Relaxed surfaces of CaBi2PbMn4Al2O16 (P1)

Miller indices refer to the conventional cell with roughly a = 11.6 Å, b = 5.8 Å, c = 5.0 Å, alpha = 90.0°, beta = 110.0°, gamma = 90.0°. A slab's termination, or an adsorbate's site, needn't be the most stable one. Unless it was free, the lattice is the bulk crystal's, which may come from another functional.

A (100) slab (4 Al, 4 Bi, 2 Ca, 8 Mn, 32 O and 2 Pb atoms), relaxed in r2SCAN+rVV10+U with the first 20 atoms held:
52
Lattice="4.9714 0 0 0.0012 11.5953 0 0 0 24.7718" pbc="T T F"
O 2.583 0.024 10.656
O 0.044 1.326 10.72
O 0.044 4.515 10.748
O 2.583 5.822 10.656
O 0.045 7.124 10.72
O 0.045 10.313 10.748
O 2.873 2.883 10.755
O 2.873 8.68 10.755
Ca 1.011 2.916 12.025
Ca 1.011 8.713 12.025
Bi 4.011 0.015 12.741
Bi 4.011 5.813 12.741
O 0.002 1.608 13.884
O 4.947 4.192 13.875
O 2.131 5.777 13.863
O 0.003 7.406 13.884
O 4.948 9.99 13.875
O 2.131 11.575 13.863
O 2.382 2.886 13.952
O 2.382 8.683 13.952
Bi 0.978 2.925 7.633
Bi 0.979 8.723 7.633
O 4.092 2.912 8.581
O 4.092 8.71 8.581
O 1.83 1.348 8.66
O 1.84 4.448 8.707
O 4.282 5.789 8.731
O 1.831 7.146 8.66
O 1.84 10.246 8.707
O 4.282 11.586 8.731
Mn 3.441 1.472 9.714
Al 3.45 4.318 9.717
Mn 0.884 5.788 9.73
Mn 3.442 7.27 9.714
Al 3.451 10.115 9.717
Mn 0.885 11.586 9.73
Al 1.554 1.409 15.002
Mn 4.028 2.874 14.956
Mn 1.55 4.347 14.985
Al 1.555 7.207 15.002
Mn 4.029 8.671 14.956
Mn 1.551 10.144 14.985
O 3.167 1.547 15.907
O 0.684 2.892 15.905
O 3.148 4.22 15.93
O 3.167 7.345 15.907
O 0.685 8.689 15.905
O 3.149 10.017 15.93
O 0.924 5.776 16.019
O 0.924 11.574 16.019
Pb 4.023 0.01 17.209
Pb 4.023 5.808 17.209
